Relaxed structures from a DFT study of interstitial F in amorphous InGaZnO4 of low density (5.24 g/cm³)

They can include metastable forms and reference structures, such as a clean host or a free molecule. Learned potentials proposed many of the starting structures, and made any amorphous part.

A periodic cell (FGa24In24O96Zn24, charge -1), relaxed in r2SCAN:
169
Lattice="13.1922 0 0 0 13.1922 0 0 0 13.1922" pbc="T T T"
Ga 8.093 0.809 0.304
O 9.919 6.75 0.346
O 11.524 2.691 0.352
O 6.079 8.296 0.411
In 11.598 0.482 0.529
O 12.332 11.714 0.511
O 2.709 12.439 0.537
F 6.092 1.374 0.638
Zn 12.897 4.007 0.791
O 0.564 0.79 0.948
O 7.214 5.406 0.906
Ga 9.924 3.318 1.077
O 12.869 5.968 1.26
O 8.509 2.257 1.401
O 1.391 9.748 1.548
Zn 7.196 11.189 1.473
O 3.337 4.561 1.748
Zn 4.46 6.197 1.706
In 1.067 11.842 1.745
O 5.278 12.062 1.75
O 8.242 12.774 1.711
In 4.381 0.757 1.818
O 2.74 7.269 2
Zn 1.115 2.102 2.243
In 10.893 6.511 2.168
Zn 5.911 8.624 2.337
O 10.318 4.482 2.446
In 1.532 5.634 2.428
O 10.924 0.491 2.553
Ga 7.485 5.916 2.616
O 4.234 9.539 2.692
O 0.511 3.823 2.791
Ga 2.525 8.919 2.792
O 2.859 1.688 2.898
Zn 7.33 2.48 2.886
O 7.257 9.885 2.882
O 5.804 6.715 2.989
O 5.476 2.08 3.11
Zn 3.992 3.341 3.127
O 8.94 6.959 3.136
Ga 9.213 0.03 3.254
O 13.071 11.804 3.436
O 2.685 12.064 3.493
O 7.311 4.326 3.55
O 11.907 7.574 3.67
In 4.62 11.275 3.731
Ga 12.22 0.172 3.846
Zn 8.387 8.734 3.954
O 0.393 1.418 4.101
O 8.596 1.507 4.222
Zn 10.058 4.588 4.339
O 1.333 6.251 4.413
O 5.838 12.809 4.449
O 1.778 9.234 4.468
O 9.104 11.802 4.458
In 2.269 0.497 4.724
O 4.027 4.445 4.657
Zn 5.069 6.031 4.735
Zn 11.516 9.09 4.652
In 0.083 3.389 4.919
O 11.884 4.949 4.9
Ga 12.781 6.51 4.919
Zn 0.805 10.876 4.913
Zn 5.418 1.383 5.025
O 11.248 0.169 5.344
O 9.748 9.257 5.339
Ga 7.262 4.141 5.364
O 4.269 7.644 5.387
O 7.271 8.083 5.426
In 7.24 11.573 5.416
O 5.498 10.403 5.498
O 3.617 1.679 5.73
In 2.269 7.632 5.71
O 8.947 4.779 5.795
Zn 10.622 11.549 5.768
O 12.278 10.309 5.855
O 6.736 2.525 5.994
Ga 5.649 8.667 6.001
Ga 8.269 1.473 6.066
Ga 3.399 3.499 6.108
O 1.397 12.317 6.105
O 1.619 3.904 6.229
O 6.356 5.541 6.158
Zn 8.128 6.534 6.189
O 0.06 7.431 6.497
O 12.461 2.716 6.764
O 7.684 13.103 6.786
Ga 9.299 9.075 7.116
In 11.384 1.085 7.188
O 9.483 2.187 7.314
O 7.955 10.386 7.378
Zn 12.434 9.192 7.541
O 4.355 3.881 7.59
O 9.009 7.344 7.679
O 10.49 12.407 7.675
O 2.532 7.163 7.795
Zn 0.636 3.428 7.885
Zn 6.005 4.822 7.928
O 5.567 8.595 7.885
Ga 1.175 12.199 7.892
Ga 0.796 6.683 8.116
Zn 8.563 12.25 8.216
O 10.632 9.656 8.279
O 13.062 0.247 8.526
O 0.299 10.671 8.582
Ga 9.187 3.41 8.704
O 7.749 4.587 8.749
Ga 6.814 9.682 8.699
O 2.728 12.526 8.793
O 0.178 5.169 8.871
O 13.037 7.912 9.136
In 4.159 7.674 9.154
In 11.584 11.582 9.228
O 1.827 2.803 9.257
O 5.021 5.728 9.433
In 3.777 3.792 9.549
O 10.292 4.797 9.477
In 8.761 6.396 9.522
O 3.056 9.455 9.642
O 6.044 11.083 9.575
Zn 2.691 1.057 9.668
In 4.011 11.311 9.833
O 4.413 1.835 9.922
Zn 11.845 6.226 9.874
O 7.918 8.807 9.872
O 8.778 12.255 10.097
O 9.571 2.255 10.162
In 1.024 9.273 10.178
Zn 9.839 9.35 10.15
Ga 12.974 0.974 10.282
O 12.501 2.712 10.448
O 10.396 7.38 10.586
O 11.469 13.178 10.679
Ga 9.619 0.53 10.849
In 0.84 4.108 10.846
O 11.493 10.262 10.798
O 2.744 4.879 10.98
O 5.322 7.966 10.987
Zn 7.005 12.046 11.081
O 1.365 0.633 11.158
In 10.858 3.654 11.253
In 5.736 5.673 11.423
O 7.724 6.34 11.408
O 4.558 12.538 11.444
O 12.393 5.332 11.586
In 5.328 1.536 11.722
O 7.289 0.694 11.784
O 5.194 3.711 11.848
O 1.401 7.812 11.924
In 7.209 8.929 11.934
O 0.886 10.483 11.883
O 9.19 9.37 12.23
Ga 10.412 8.053 12.363
Ga 12.265 10.42 12.444
O 9.787 0.589 12.689
O 9.433 4.123 12.65
Zn 13.106 6.858 12.701
Ga 4.513 8.014 12.662
O 6.634 10.895 12.681
O 3.544 9.54 12.786
Ga 1.993 0.759 12.862
O 1.249 3.524 12.92
In 3.316 4.032 12.878
Ga 8.531 5.676 12.94
O 4.312 6.207 12.94
O 12.023 8.617 13.016
Ga 1.731 9.252 13.013
O 3.559 1.767 13.126
In 4.514 11.342 13.155

A periodic cell (FGa24In24O96Zn24, charge -1), relaxed in HSE06:
169
Lattice="13.1922 0 0 0 13.1922 0 0 0 13.1922" pbc="T T T"
Ga 8.108 0.834 0.305
O 9.932 6.713 0.328
O 11.549 2.668 0.414
O 6.059 8.299 0.384
O 12.318 11.712 0.492
O 2.633 12.337 0.484
In 11.594 0.478 0.552
F 6.115 1.477 0.671
Zn 12.919 3.993 0.819
O 7.235 5.406 0.903
O 0.571 0.773 0.952
Ga 9.957 3.323 1.093
O 12.882 5.962 1.273
O 8.546 2.262 1.412
O 1.38 9.724 1.537
Zn 7.192 11.206 1.458
O 3.34 4.557 1.741
Zn 4.46 6.197 1.686
In 1.034 11.811 1.732
O 5.242 12.098 1.731
O 8.235 12.793 1.709
In 4.453 0.812 1.845
O 2.745 7.256 2.02
In 10.886 6.51 2.156
Zn 1.149 2.071 2.253
Zn 5.902 8.632 2.312
In 1.541 5.628 2.433
O 10.332 4.495 2.459
O 10.928 0.458 2.566
Ga 7.495 5.932 2.605
O 4.228 9.554 2.681
O 0.553 3.804 2.802
Ga 2.526 8.915 2.781
O 7.257 9.883 2.844
O 2.895 1.667 2.91
Zn 7.358 2.513 2.888
O 5.807 6.715 2.972
O 5.501 2.121 3.142
Zn 3.989 3.356 3.141
O 8.941 6.987 3.1
Ga 9.209 0.028 3.256
O 13.069 11.786 3.427
O 2.668 12.04 3.522
O 7.34 4.353 3.557
O 11.885 7.53 3.689
In 4.605 11.284 3.717
Ga 12.233 0.152 3.85
Zn 8.376 8.746 3.947
O 0.409 1.393 4.104
O 8.611 1.506 4.227
Zn 10.099 4.588 4.361
O 1.344 6.252 4.409
O 5.81 12.816 4.441
O 1.792 9.216 4.461
O 9.077 11.813 4.468
In 2.284 0.476 4.731
O 4.023 4.458 4.67
Zn 5.085 6.041 4.734
Zn 11.499 9.059 4.658
In 0.107 3.357 4.919
O 11.922 4.913 4.921
Ga 12.796 6.483 4.921
Zn 0.821 10.868 4.907
Zn 5.426 1.398 5.041
O 11.267 0.139 5.347
Ga 7.287 4.156 5.364
O 4.277 7.647 5.407
O 7.264 8.086 5.421
O 9.74 9.262 5.354
In 7.217 11.61 5.418
O 5.509 10.414 5.471
O 3.611 1.679 5.724
In 2.28 7.625 5.697
O 8.961 4.808 5.794
O 12.285 10.285 5.84
Zn 10.617 11.527 5.766
O 6.764 2.541 5.991
Ga 5.652 8.686 5.999
Ga 8.281 1.479 6.065
Ga 3.399 3.496 6.106
O 1.405 12.307 6.113
O 1.622 3.891 6.225
O 6.362 5.533 6.164
Zn 8.114 6.546 6.21
O 0.065 7.414 6.489
O 12.477 2.68 6.751
O 7.675 13.119 6.784
Ga 9.281 9.082 7.128
In 11.399 1.062 7.176
O 9.505 2.173 7.311
O 7.95 10.399 7.385
Zn 12.434 9.202 7.54
O 4.352 3.856 7.592
O 8.949 7.368 7.722
O 10.499 12.401 7.682
O 2.533 7.181 7.786
Zn 0.624 3.439 7.881
Zn 6.004 4.797 7.929
O 5.565 8.628 7.883
Ga 1.174 12.201 7.895
Ga 0.801 6.689 8.103
Zn 8.566 12.262 8.211
O 10.628 9.648 8.275
O 13.069 0.252 8.523
O 0.294 10.678 8.597
Ga 9.194 3.388 8.699
O 7.762 4.561 8.732
Ga 6.802 9.717 8.706
O 2.727 12.53 8.791
O 0.191 5.181 8.866
In 4.175 7.678 9.131
O 13.054 7.919 9.13
In 11.589 11.576 9.228
O 1.81 2.8 9.257
O 5.007 5.72 9.425
In 3.744 3.791 9.528
O 10.301 4.787 9.46
In 8.77 6.348 9.522
O 6.021 11.128 9.547
O 3.069 9.457 9.636
Zn 2.697 1.057 9.682
In 4.003 11.32 9.823
Zn 11.857 6.244 9.873
O 7.887 8.884 9.914
O 4.403 1.866 9.958
O 8.741 12.315 10.095
O 9.577 2.262 10.168
In 1.056 9.255 10.168
Zn 9.812 9.344 10.152
Ga 12.983 0.979 10.277
O 12.505 2.711 10.482
O 10.372 7.375 10.579
O 11.476 13.184 10.649
Ga 9.649 0.535 10.846
O 11.405 10.307 10.815
In 0.84 4.106 10.854
O 2.747 4.853 10.976
O 5.314 7.955 10.965
Zn 6.974 12.082 11.074
O 1.364 0.641 11.162
In 10.863 3.671 11.231
In 5.714 5.666 11.411
O 7.718 6.259 11.376
O 4.526 12.535 11.439
O 12.399 5.338 11.567
In 5.316 1.563 11.748
O 7.243 0.708 11.829
O 5.191 3.718 11.906
O 1.402 7.817 11.923
In 7.189 8.972 11.948
O 0.844 10.457 11.852
O 9.161 9.337 12.281
Ga 10.389 8.037 12.363
Ga 12.234 10.41 12.431
Ga 4.501 8.018 12.629
O 9.797 0.593 12.685
O 9.477 4.112 12.657
Zn 13.109 6.857 12.711
O 6.602 10.915 12.676
O 3.537 9.543 12.774
Ga 1.999 0.697 12.866
O 1.261 3.555 12.918
In 3.314 4.027 12.881
Ga 8.534 5.648 12.921
O 4.306 6.217 12.921
O 12.004 8.609 12.992
Ga 1.725 9.268 12.995
In 4.481 11.357 13.149
O 3.558 1.716 13.154
